Relaxed structures from a DFT study of XeF2 adsorbed on bare CoSi2(111), ending in a Si-Co-Si trilayer

They can include metastable forms and reference structures, such as a clean host or a free molecule. Learned potentials proposed many of the starting structures, and made any amorphous part.

A slab (Co27F2Si54Xe), relaxed in r2SCAN+rVV10 with the first 27 atoms held:
84
Lattice="11.2586 0 0 -5.6293 9.7502 0 0 0 29" pbc="T T F"
Si 0 0 5
Si 3.753 0 5
Si 7.506 0 5
Si -1.876 3.25 5
Si 1.876 3.25 5
Si 5.629 3.25 5
Si -3.753 6.5 5
Si 0 6.5 5
Si 3.753 6.5 5
Co 0 2.167 5.766
Co 3.753 2.167 5.766
Co 7.506 2.167 5.766
Co -1.876 5.417 5.766
Co 1.876 5.417 5.766
Co 5.629 5.417 5.766
Co -3.753 8.667 5.766
Co 0 8.667 5.766
Co 3.753 8.667 5.766
Si 1.876 1.083 6.532
Si 5.629 1.083 6.532
Si 9.382 1.083 6.532
Si 0 4.333 6.532
Si 3.753 4.333 6.532
Si 7.506 4.333 6.532
Si -1.876 7.583 6.532
Si 1.876 7.583 6.532
Si 5.629 7.583 6.532
Si 0.005 2.166 8.046
Si 3.76 2.18 8.044
Si 7.501 2.183 8.044
Si -1.889 5.414 8.043
Si 1.895 5.411 8.044
Si 5.631 5.414 8.024
Si -3.758 8.65 8.044
Si 3.767 8.647 8.046
Si 0.001 8.662 8.043
Co 1.879 1.081 8.835
Co 9.389 1.082 8.837
Co 0.004 4.329 8.835
Co 3.772 4.339 8.843
Co 7.493 4.342 8.842
Co 5.636 7.56 8.844
Co 5.631 1.089 8.854
Co -1.878 7.577 8.858
Co 1.888 7.574 8.858
Si 9.378 3.255 9.544
Si 0.004 6.497 9.549
Si -1.872 9.747 9.544
Si 1.879 9.747 9.514
Si 5.636 9.735 9.545
Si 1.89 3.252 9.552
Si 5.634 3.257 9.646
Si 3.768 6.49 9.647
Si 7.504 6.492 9.649
Si 1.866 1.087 11.145
Si 0.009 4.303 11.146
Si 3.791 4.344 11.127
Si 7.483 4.347 11.124
Si 5.64 7.538 11.126
Si 5.628 1.096 11.163
Si 9.412 1.088 11.154
Si -1.886 7.563 11.167
Si 1.897 7.555 11.166
Co 3.741 0 11.808
Co 1.896 3.25 11.815
Co 9.376 3.249 11.808
Co 0.004 6.471 11.814
Co 1.895 9.749 11.769
Co 5.636 9.729 11.809
Co 5.635 3.254 11.965
Co 3.769 6.486 11.968
Co 7.502 6.487 11.97
Si 3.748 2.168 12.512
Si 7.517 2.171 12.486
Si -1.878 5.396 12.515
Si 1.884 5.396 12.516
Si -3.762 8.664 12.511
Si 0.006 8.661 12.51
Si 3.771 8.661 12.485
Si 0.007 2.161 12.563
Si 5.634 5.409 12.648
F 0.034 8.682 14.118
F 0.008 2.163 14.17
Xe 8.521 0.533 15.972

A slab (Co27F2Si54Xe), relaxed in r2SCAN+rVV10 with the first 27 atoms held:
84
Lattice="11.2586 0 0 -5.6293 9.7502 0 0 0 29" pbc="T T F"
Si 0 0 5
Si 3.753 0 5
Si 7.506 0 5
Si -1.876 3.25 5
Si 1.876 3.25 5
Si 5.629 3.25 5
Si -3.753 6.5 5
Si 0 6.5 5
Si 3.753 6.5 5
Co 0 2.167 5.766
Co 3.753 2.167 5.766
Co 7.506 2.167 5.766
Co -1.876 5.417 5.766
Co 1.876 5.417 5.766
Co 5.629 5.417 5.766
Co -3.753 8.667 5.766
Co 0 8.667 5.766
Co 3.753 8.667 5.766
Si 1.876 1.083 6.532
Si 5.629 1.083 6.532
Si 9.382 1.083 6.532
Si 0 4.333 6.532
Si 3.753 4.333 6.532
Si 7.506 4.333 6.532
Si -1.876 7.583 6.532
Si 1.876 7.583 6.532
Si 5.629 7.583 6.532
Si 0.009 2.169 8.032
Si 3.748 2.17 8.031
Si 7.51 2.188 8.036
Si -1.879 5.397 8.041
Si 5.641 5.398 8.042
Si -3.75 8.668 8.043
Si -0.013 8.665 8.043
Si 3.773 8.665 8.044
Si 1.88 5.389 8.051
Co 1.88 1.092 8.821
Co 5.625 1.096 8.835
Co 9.394 1.094 8.839
Co 0.001 4.313 8.845
Co 3.763 4.313 8.844
Co 7.512 4.331 8.861
Co -1.882 7.572 8.856
Co 1.881 7.579 8.866
Co 5.645 7.572 8.858
Si 3.752 0.002 9.549
Si 7.508 0.017 9.457
Si -0.005 6.48 9.542
Si 3.768 6.479 9.542
Si 0.011 0.001 9.554
Si 1.883 3.244 9.632
Si -1.875 3.25 9.647
Si 5.642 3.251 9.645
Si 7.512 6.481 9.655
Si 1.887 1.095 11.1
Si 5.609 1.094 11.141
Si 9.427 1.095 11.145
Si 0.003 4.278 11.128
Si 3.772 4.279 11.128
Si 7.517 4.317 11.147
Si -1.882 7.558 11.171
Si 1.889 7.551 11.219
Si 5.658 7.559 11.172
Co 7.517 0.002 11.679
Co 0.002 6.46 11.804
Co 3.772 6.461 11.805
Co -5.599 9.745 11.817
Co -1.885 9.744 11.811
Co 1.886 3.223 11.943
Co -1.864 3.227 11.965
Co 5.636 3.227 11.962
Co 7.516 6.479 11.976
Si 7.513 2.139 12.517
Si 1.885 5.38 12.476
Si -3.744 8.674 12.527
Si 0.009 8.668 12.505
Si 3.762 8.667 12.508
Si 0.017 2.14 12.581
Si 3.753 2.139 12.576
Si -1.86 5.39 12.564
Si 5.63 5.389 12.562
F 0.103 8.688 14.109
F 3.663 8.686 14.112
Xe 1.863 6.153 16.08

A slab (Co27F2Si54Xe), relaxed in r2SCAN+rVV10 with the first 27 atoms held:
84
Lattice="11.2586 0 0 -5.6293 9.7502 0 0 0 29" pbc="T T F"
Si 0 0 5
Si 3.753 0 5
Si 7.506 0 5
Si -1.876 3.25 5
Si 1.876 3.25 5
Si 5.629 3.25 5
Si -3.753 6.5 5
Si 0 6.5 5
Si 3.753 6.5 5
Co 0 2.167 5.766
Co 3.753 2.167 5.766
Co 7.506 2.167 5.766
Co -1.876 5.417 5.766
Co 1.876 5.417 5.766
Co 5.629 5.417 5.766
Co -3.753 8.667 5.766
Co 0 8.667 5.766
Co 3.753 8.667 5.766
Si 1.876 1.083 6.532
Si 5.629 1.083 6.532
Si 9.382 1.083 6.532
Si 0 4.333 6.532
Si 3.753 4.333 6.532
Si 7.506 4.333 6.532
Si -1.876 7.583 6.532
Si 1.876 7.583 6.532
Si 5.629 7.583 6.532
Si 0.016 2.176 8.047
Si 3.752 2.167 8.032
Si 7.501 2.176 8.041
Si -1.867 5.421 8.041
Si 1.875 5.404 8.035
Si 5.635 5.407 8.044
Si -3.734 8.669 8.042
Si -0.014 8.662 8.039
Si 3.76 8.659 8.045
Co 1.895 1.087 8.841
Co 5.62 1.085 8.839
Co 0.01 4.338 8.844
Co 3.751 4.322 8.825
Co 1.872 7.57 8.835
Co 9.386 1.085 8.861
Co 7.514 4.336 8.857
Co -1.874 7.58 8.857
Co 5.646 7.577 8.855
Si 0.018 0.001 9.548
Si 3.755 6.491 9.539
Si 1.868 9.741 9.502
Si 1.881 3.25 9.63
Si -1.864 3.262 9.598
Si 5.629 3.251 9.589
Si -3.736 6.499 9.648
Si -0.002 6.496 9.639
Si -1.873 9.743 9.64
Si 1.919 1.101 11.129
Si 5.604 1.101 11.132
Si 0.027 4.346 11.129
Si 3.751 4.313 11.107
Si -1.863 7.582 11.145
Si 1.88 7.561 11.142
Si 9.408 1.096 11.19
Si 7.521 4.346 11.157
Si 5.66 7.577 11.171
Co 7.498 0.001 11.736
Co 0.034 0.009 11.81
Co 3.764 6.484 11.798
Co -1.853 3.268 11.879
Co 1.896 3.257 11.937
Co 5.625 3.261 11.868
Co 0.019 6.501 11.949
Co 3.767 0.008 11.952
Co -3.736 6.499 11.966
Si 0.025 2.175 12.52
Si 7.506 2.164 12.502
Si 5.62 5.416 12.527
Si 0.013 8.672 12.52
Si 3.756 8.663 12.511
Si 3.761 2.178 12.587
Si -1.852 5.424 12.579
Si 1.9 5.419 12.557
Si -3.738 8.681 12.553
F 3.7 8.721 14.115
Xe 7.522 1.956 15.175
F 7.519 1.791 17.332

A slab (Co27F2Si54Xe), relaxed in r2SCAN+rVV10 with the first 27 atoms held:
84
Lattice="11.2586 0 0 -5.6293 9.7502 0 0 0 29" pbc="T T F"
Si 0 0 5
Si 3.753 0 5
Si 7.506 0 5
Si -1.876 3.25 5
Si 1.876 3.25 5
Si 5.629 3.25 5
Si -3.753 6.5 5
Si 0 6.5 5
Si 3.753 6.5 5
Co 0 2.167 5.766
Co 3.753 2.167 5.766
Co 7.506 2.167 5.766
Co -1.876 5.417 5.766
Co 1.876 5.417 5.766
Co 5.629 5.417 5.766
Co -3.753 8.667 5.766
Co 0 8.667 5.766
Co 3.753 8.667 5.766
Si 1.876 1.083 6.532
Si 5.629 1.083 6.532
Si 9.382 1.083 6.532
Si 0 4.333 6.532
Si 3.753 4.333 6.532
Si 7.506 4.333 6.532
Si -1.876 7.583 6.532
Si 1.876 7.583 6.532
Si 5.629 7.583 6.532
Si 0.009 2.168 8.032
Si 3.733 2.178 8.048
Si 7.521 2.177 8.044
Si -1.867 5.411 8.043
Si 1.88 5.408 8.032
Si 5.624 5.428 8.041
Si -0.002 8.648 8.044
Si -3.766 8.665 8.04
Si 3.777 8.653 8.037
Co 1.863 1.085 8.841
Co 9.403 1.078 8.842
Co 0.016 4.324 8.823
Co 3.745 4.344 8.841
Co 1.892 7.567 8.842
Co 5.63 1.083 8.859
Co 7.511 4.343 8.856
Co -1.882 7.574 8.856
Co 5.637 7.579 8.86
Si 5.625 3.264 9.534
Si -1.891 9.746 9.534
Si 1.893 9.74 9.463
Si -1.863 3.248 9.558
Si 1.882 3.246 9.63
Si 0.008 6.489 9.558
Si 3.769 6.498 9.646
Si -5.62 9.737 9.646
Si 7.501 6.502 9.654
Si 1.848 1.09 11.125
Si 9.433 1.094 11.149
Si 0.033 4.314 11.103
Si 3.733 4.354 11.125
Si 1.892 7.534 11.149
Si 5.637 7.579 11.147
Si 5.631 1.082 11.212
Si 7.521 4.347 11.169
Si -1.88 7.563 11.169
Co 1.903 9.735 11.687
Co -1.849 3.258 11.822
Co 5.624 3.262 11.794
Co 0.007 6.472 11.822
Co -1.89 9.749 11.794
Co 1.876 3.25 11.94
Co 0.006 0.001 11.963
Co -3.75 6.498 11.974
Co 3.754 6.494 11.963
Si 3.743 2.172 12.465
Si 7.525 2.155 12.508
Si -1.853 5.403 12.535
Si 0.02 8.655 12.508
Si 3.751 8.668 12.517
Si 0.002 2.176 12.581
Si 1.869 5.41 12.581
Si 5.622 5.409 12.557
Si -3.75 8.677 12.557
F 7.484 2.065 14.112
F 0.077 8.736 14.112
Xe 4.402 1.786 16.069

A slab (Co27F2Si54Xe), relaxed in r2SCAN+rVV10 with the first 27 atoms held:
84
Lattice="11.2586 0 0 -5.6293 9.7502 0 0 0 29" pbc="T T F"
Si 0 0 5
Si 3.753 0 5
Si 7.506 0 5
Si -1.876 3.25 5
Si 1.876 3.25 5
Si 5.629 3.25 5
Si -3.753 6.5 5
Si 0 6.5 5
Si 3.753 6.5 5
Co 0 2.167 5.766
Co 3.753 2.167 5.766
Co 7.506 2.167 5.766
Co -1.876 5.417 5.766
Co 1.876 5.417 5.766
Co 5.629 5.417 5.766
Co -3.753 8.667 5.766
Co 0 8.667 5.766
Co 3.753 8.667 5.766
Si 1.876 1.083 6.532
Si 5.629 1.083 6.532
Si 9.382 1.083 6.532
Si 0 4.333 6.532
Si 3.753 4.333 6.532
Si 7.506 4.333 6.532
Si -1.876 7.583 6.532
Si 1.876 7.583 6.532
Si 5.629 7.583 6.532
Si 0.014 2.153 8.044
Si 3.744 2.153 8.044
Si 7.511 2.168 8.043
Si -1.881 5.429 8.043
Si 1.879 5.413 8.046
Si 5.641 5.43 8.044
Si -3.75 8.666 8.024
Si -0.017 8.662 8.044
Si 3.777 8.664 8.046
Co 1.881 1.064 8.843
Co 0.006 4.332 8.835
Co 3.755 4.332 8.835
Co -1.89 7.59 8.843
Co 1.881 7.578 8.837
Co 5.652 7.589 8.844
Co 5.625 1.078 8.854
Co 9.396 1.078 8.858
Co 7.511 4.338 8.858
Si 7.51 -0.001 9.515
Si -1.872 3.248 9.549
Si 5.634 3.248 9.544
Si -0.006 6.501 9.544
Si 3.769 6.502 9.546
Si 1.881 3.237 9.552
Si -3.747 6.505 9.649
Si -5.613 9.742 9.647
Si -1.88 9.743 9.646
Si 1.886 1.045 11.127
Si 0.03 4.341 11.146
Si 3.745 4.34 11.145
Si -1.9 7.596 11.124
Si 5.674 7.597 11.126
Si 5.617 1.078 11.163
Si 9.417 1.079 11.166
Si 7.518 4.351 11.167
Si 1.887 7.555 11.154
Co 1.886 3.232 11.815
Co -1.849 3.261 11.814
Co 5.623 3.26 11.807
Co -0.002 6.505 11.808
Co 3.774 6.505 11.809
Co 1.886 9.734 11.769
Co -3.744 6.51 11.97
Co -5.609 9.742 11.968
Co -1.877 9.743 11.965
Si 0.021 2.17 12.516
Si 3.749 2.17 12.512
Si 7.513 2.164 12.51
Si -1.859 5.428 12.514
Si 5.627 5.426 12.511
Si 0.001 8.654 12.486
Si 3.767 8.654 12.486
Si 1.884 5.413 12.563
Si -3.744 8.666 12.648
F 7.509 2.13 14.118
F 1.883 5.41 14.17
Xe 1.906 8.604 15.975

A slab (Co27F2Si54Xe), relaxed in r2SCAN+rVV10 with the first 27 atoms held:
84
Lattice="11.2586 0 0 -5.6293 9.7502 0 0 0 29" pbc="T T F"
Si 0 0 5
Si 3.753 0 5
Si 7.506 0 5
Si -1.876 3.25 5
Si 1.876 3.25 5
Si 5.629 3.25 5
Si -3.753 6.5 5
Si 0 6.5 5
Si 3.753 6.5 5
Co 0 2.167 5.766
Co 3.753 2.167 5.766
Co 7.506 2.167 5.766
Co -1.876 5.417 5.766
Co 1.876 5.417 5.766
Co 5.629 5.417 5.766
Co -3.753 8.667 5.766
Co 0 8.667 5.766
Co 3.753 8.667 5.766
Si 1.876 1.083 6.532
Si 5.629 1.083 6.532
Si 9.382 1.083 6.532
Si 0 4.333 6.532
Si 3.753 4.333 6.532
Si 7.506 4.333 6.532
Si -1.876 7.583 6.532
Si 1.876 7.583 6.532
Si 5.629 7.583 6.532
Si 0.001 2.164 8.024
Si 3.74 2.163 8.043
Si 7.524 2.161 8.044
Si -1.862 5.397 8.046
Si 1.871 5.4 8.044
Si 5.63 5.411 8.043
Si -3.758 8.683 8.044
Si 0.004 8.666 8.046
Si 3.76 8.68 8.044
Co 1.864 1.092 8.843
Co 5.634 1.079 8.835
Co 9.401 1.089 8.843
Co 0.006 4.31 8.844
Co -1.87 7.582 8.837
Co 1.878 7.582 8.835
Co 3.751 4.326 8.858
Co 7.517 4.324 8.858
Co 5.631 7.589 8.854
Si 3.749 0.004 9.545
Si 5.633 3.246 9.549
Si -3.751 6.496 9.514
Si 0.006 6.485 9.546
Si 3.757 6.497 9.544
Si 0.004 0.006 9.646
Si 7.519 0.002 9.552
Si -1.861 3.239 9.648
Si 1.874 3.242 9.65
Si 1.853 1.097 11.124
Si 5.638 1.053 11.145
Si 9.42 1.093 11.127
Si 0.01 4.287 11.127
Si 1.866 7.586 11.145
Si 3.743 4.313 11.167
Si 7.527 4.304 11.166
Si -1.847 7.587 11.154
Si 5.628 7.596 11.163
Co 7.525 -0.001 11.815
Co 5.633 3.22 11.814
Co -3.735 6.499 11.769
Co 0.006 6.478 11.809
Co 3.741 6.5 11.807
Co -1.883 9.749 11.808
Co 0.005 0.003 11.964
Co -1.86 3.236 11.968
Co 1.872 3.236 11.97
Si 3.751 2.145 12.515
Si 7.513 2.146 12.516
Si -1.859 5.411 12.486
Si 1.867 5.413 12.512
Si 5.635 5.411 12.509
Si -3.742 8.671 12.486
Si 3.747 8.668 12.512
Si 0.004 2.159 12.647
Si 0.006 8.661 12.564
F 5.663 5.432 14.117
F 0.007 8.664 14.171
Xe -2.753 7.075 15.973

A slab (Co27F2Si54Xe), relaxed in r2SCAN+rVV10 with the first 27 atoms held:
84
Lattice="11.2586 0 0 -5.6293 9.7502 0 0 0 29" pbc="T T F"
Si 0 0 5
Si 3.753 0 5
Si 7.506 0 5
Si -1.876 3.25 5
Si 1.876 3.25 5
Si 5.629 3.25 5
Si -3.753 6.5 5
Si 0 6.5 5
Si 3.753 6.5 5
Co 0 2.167 5.766
Co 3.753 2.167 5.766
Co 7.506 2.167 5.766
Co -1.876 5.417 5.766
Co 1.876 5.417 5.766
Co 5.629 5.417 5.766
Co -3.753 8.667 5.766
Co 0 8.667 5.766
Co 3.753 8.667 5.766
Si 1.876 1.083 6.532
Si 5.629 1.083 6.532
Si 9.382 1.083 6.532
Si 0 4.333 6.532
Si 3.753 4.333 6.532
Si 7.506 4.333 6.532
Si -1.876 7.583 6.532
Si 1.876 7.583 6.532
Si 5.629 7.583 6.532
Si -0.008 2.174 8.032
Si 3.756 2.191 8.035
Si 7.516 2.173 8.032
Si 1.884 5.399 8.042
Si 5.63 5.397 8.042
Si -3.766 8.661 8.042
Si 0.019 8.661 8.043
Si 3.755 8.665 8.044
Si -1.874 5.395 8.05
Co 1.87 1.096 8.83
Co 5.642 1.094 8.834
Co 9.385 1.092 8.822
Co 0.005 4.317 8.846
Co 7.51 4.316 8.846
Co 3.758 4.333 8.857
Co -1.873 7.582 8.871
Co 1.89 7.57 8.861
Co 5.625 7.57 8.859
Si 3.755 0.021 9.439
Si -0.001 0.001 9.543
Si 7.515 0.001 9.549
Si -1.87 3.243 9.637
Si 1.885 3.252 9.638
Si 5.632 3.251 9.64
Si 0.013 6.48 9.562
Si 7.501 6.48 9.563
Si 3.758 6.481 9.657
Si 1.852 1.086 11.136
Si 5.675 1.087 11.139
Si 9.391 1.09 11.101
Si 0.011 4.276 11.131
Si 3.763 4.316 11.142
Si 7.512 4.276 11.131
Si -1.867 7.527 11.219
Si 1.898 7.547 11.175
Si 5.627 7.546 11.174
Co -1.867 9.738 11.659
Co 7.505 6.45 11.83
Co 0.017 6.45 11.829
Co 1.903 9.736 11.812
Co 5.62 9.735 11.804
Co 1.884 3.219 11.95
Co 5.638 3.22 11.954
Co 9.39 3.212 11.951
Co 3.762 6.472 11.978
Si 3.759 2.126 12.489
Si -1.87 5.372 12.518
Si -3.742 8.662 12.505
Si 0.003 8.662 12.506
Si 3.76 8.668 12.52
Si 0.004 2.13 12.573
Si 7.516 2.131 12.577
Si 1.879 5.376 12.568
Si 5.64 5.376 12.572
F -3.653 8.694 14.108
F -0.09 8.691 14.109
Xe 3.773 1.377 16.115

A slab (Co27F2Si54Xe), relaxed in rev-vdW-DF2 with the first 27 atoms held:
84
Lattice="11.3464 0 0 -5.6732 9.8263 0 0 0 29.2262" pbc="T T F"
Si 0 0 5.039
Si 3.782 0 5.039
Si 7.564 0 5.039
Si -1.891 3.275 5.039
Si 1.891 3.275 5.039
Si 5.673 3.275 5.039
Si -3.782 6.551 5.039
Si 0 6.551 5.039
Si 3.782 6.551 5.039
Co 0 2.184 5.811
Co 3.782 2.184 5.811
Co 7.565 2.184 5.811
Co -1.891 5.459 5.811
Co 1.891 5.459 5.811
Co 5.673 5.459 5.811
Co -3.782 8.735 5.811
Co 0 8.735 5.811
Co 3.782 8.735 5.811
Si 1.891 1.091 6.583
Si 5.673 1.091 6.583
Si 9.455 1.091 6.583
Si 0 4.367 6.583
Si 3.782 4.367 6.583
Si 7.564 4.367 6.583
Si -1.891 7.642 6.583
Si 1.891 7.642 6.583
Si 5.673 7.642 6.583
Si 0.01 2.186 8.093
Si 3.776 2.187 8.092
Si 7.568 2.206 8.1
Si -1.894 5.439 8.104
Si 1.894 5.429 8.114
Si 5.684 5.439 8.105
Si -3.779 8.739 8.105
Si -0.016 8.735 8.109
Si 3.804 8.734 8.109
Co 1.894 1.103 8.891
Co 5.667 1.108 8.907
Co 9.468 1.106 8.91
Co 0.001 4.344 8.917
Co 3.791 4.345 8.916
Co 7.57 4.366 8.935
Co -1.9 7.631 8.926
Co 1.895 7.637 8.93
Co 5.691 7.631 8.927
Si 7.567 0.015 9.535
Si 0.011 0.001 9.639
Si 3.78 0.002 9.635
Si -0.006 6.532 9.625
Si 3.798 6.531 9.625
Si -1.891 3.278 9.735
Si 1.898 3.269 9.721
Si 5.685 3.279 9.734
Si 7.57 6.532 9.744
Si 1.901 1.105 11.192
Si 5.652 1.107 11.232
Si 9.499 1.107 11.236
Si 0.003 4.313 11.223
Si 3.799 4.314 11.223
Si 7.575 4.352 11.244
Si -1.901 7.617 11.258
Si 1.901 7.609 11.298
Si 5.704 7.618 11.259
Co 7.574 0.001 11.776
Co -0.001 6.514 11.903
Co 3.801 6.515 11.903
Co -5.647 9.82 11.918
Co -1.9 9.819 11.913
Co 1.9 3.249 12.05
Co -1.88 3.256 12.071
Co 5.679 3.256 12.068
Co 7.573 6.529 12.081
Si 1.898 5.431 12.619
Si 0.008 8.735 12.628
Si 3.788 8.734 12.63
Si 0.014 2.156 12.718
Si 3.782 2.155 12.714
Si 7.57 2.155 12.656
Si -1.875 5.437 12.708
Si 5.67 5.437 12.705
Si -3.775 8.742 12.668
F 0.104 8.758 14.25
F 3.688 8.757 14.252
Xe 1.899 6.138 16.265

A slab (Co27F2Si54Xe), relaxed in vdW-DF2 with the first 27 atoms held:
84
Lattice="11.6053 0 0 -5.8027 10.0505 0 0 0 29.8932" pbc="T T F"
Si 0 0 5.154
Si 3.869 0 5.154
Si 7.737 0 5.154
Si -1.934 3.35 5.154
Si 1.934 3.35 5.154
Si 5.802 3.35 5.154
Si -3.869 6.7 5.154
Si 0 6.7 5.154
Si 3.869 6.7 5.154
Co 0 2.234 5.944
Co 3.869 2.234 5.944
Co 7.737 2.234 5.944
Co -1.934 5.584 5.944
Co 1.934 5.584 5.944
Co 5.802 5.584 5.944
Co -3.869 8.934 5.944
Co 0 8.934 5.944
Co 3.869 8.934 5.944
Si 1.934 1.116 6.733
Si 5.802 1.116 6.733
Si 9.671 1.116 6.733
Si 0 4.466 6.733
Si 3.869 4.466 6.733
Si 7.737 4.466 6.733
Si -1.934 7.817 6.733
Si 1.934 7.817 6.733
Si 5.802 7.817 6.733
Si 0.014 2.234 8.269
Si 3.86 2.235 8.268
Si 7.742 2.254 8.28
Si 1.939 5.547 8.3
Si -1.93 5.558 8.288
Si 5.811 5.558 8.288
Si -3.864 8.948 8.288
Si -0.017 8.936 8.295
Si 3.895 8.934 8.296
Co 1.938 1.137 9.092
Co 5.793 1.14 9.11
Co 9.688 1.136 9.115
Co 0.005 4.435 9.127
Co 3.878 4.435 9.126
Co 7.745 4.462 9.146
Co -1.948 7.805 9.135
Co 1.939 7.811 9.14
Co 5.829 7.804 9.137
Si 7.738 0.02 9.721
Si 0.014 0.005 9.847
Si 3.866 0.007 9.841
Si -0.009 6.678 9.835
Si 3.888 6.677 9.833
Si 1.943 3.341 9.967
Si -1.93 3.353 9.975
Si 5.815 3.354 9.973
Si 7.745 6.674 9.982
Si 1.951 1.128 11.452
Si 5.785 1.132 11.503
Si 9.725 1.133 11.51
Si 0.01 4.4 11.492
Si 3.889 4.4 11.492
Si 7.753 4.438 11.513
Si -1.948 7.771 11.538
Si 5.85 7.774 11.539
Si 1.95 7.763 11.606
Co 1.951 10.043 12.006
Co 0.001 6.65 12.162
Co 3.897 6.651 12.159
Co -5.764 10.033 12.17
Co -1.941 10.031 12.161
Co 1.949 3.312 12.347
Co -1.917 3.322 12.36
Co 5.815 3.32 12.358
Co 7.752 6.659 12.371
Si 1.945 5.545 12.944
Si 0.012 8.928 12.89
Si 3.882 8.927 12.893
Si 0.013 2.193 13.035
Si 3.877 2.191 13.029
Si 7.747 2.194 12.977
Si -1.912 5.554 13.035
Si 5.802 5.553 13.031
Si -3.857 8.925 12.984
F 0.103 8.966 14.531
F 3.785 8.961 14.533
Xe 1.942 6.651 16.759
